Relaxed structures from a DFT study of a 5-layer stack of WSe2 in AbA BcB AbA BaB CbC stacking; sites lettered from the bottom, anions in capitals

They can include metastable forms, forms that only their symmetry keeps from distorting, and reference structures, such as a clean host or a free molecule. Many lattices were held, and may come from another functional.

A free-standing sheet (10 Se and 5 W atoms), relaxed in r2SCAN+rVV10:
15
Lattice="2.8606 -1.6516 0 2.8606 1.6516 0 0 0 44" pbc="T T F"
Se 0 0 7.116
W 1.907 0 8.783
Se 0 0 10.451
Se 1.907 0 13.73
W 3.814 0 15.397
Se 1.907 0 17.065
Se 0 0 20.337
W 1.907 0 22.005
Se 0 0 23.673
Se 1.907 0 26.932
W 0 0 28.601
Se 1.907 0 30.268
Se 3.814 0 33.547
W 1.907 0 35.215
Se 3.814 0 36.882

A free-standing sheet (10 Se and 5 W atoms), relaxed in rev-vdW-DF2:
15
Lattice="2.857 -1.6495 0 2.857 1.6495 0 0 0 44" pbc="T T F"
Se 0 0 7.194
W 1.905 0 8.879
Se 0 0 10.568
Se 1.905 0 13.753
W 3.809 0 15.441
Se 1.905 0 17.128
Se 0 0 20.314
W 1.905 0 22.003
Se 0 0 23.691
Se 1.905 0 26.869
W 0 0 28.558
Se 1.905 0 30.246
Se 3.809 0 33.431
W 1.905 0 35.119
Se 3.809 0 36.805

A free-standing sheet (10 Se and 5 W atoms), relaxed in optB86b-vdW:
15
Lattice="2.855 -1.6483 0 2.855 1.6483 0 0 0 44" pbc="T T F"
Se 0 0 7.167
W 1.903 0 8.853
Se 0 0 10.543
Se 1.903 0 13.74
W 3.807 0 15.428
Se 1.903 0 17.116
Se 0 0 20.315
W 1.903 0 22.004
Se 0 0 23.693
Se 1.903 0 26.881
W 0 0 28.57
Se 1.903 0 30.258
Se 3.807 0 33.456
W 1.903 0 35.145
Se 3.807 0 36.832

A free-standing sheet (10 Se and 5 W atoms), relaxed in LDA:
15
Lattice="2.8167 -1.6262 0 2.8167 1.6262 0 0 0 44" pbc="T T F"
Se 0 0 7.477
W 1.878 0 9.147
Se 0 0 10.82
Se 1.878 0 13.9
W 3.756 0 15.572
Se 1.878 0 17.245
Se 0 0 20.333
W 1.878 0 22.006
Se 0 0 23.68
Se 1.878 0 26.751
W 0 0 28.425
Se 1.878 0 30.097
Se 3.756 0 33.177
W 1.878 0 34.85
Se 3.756 0 36.52
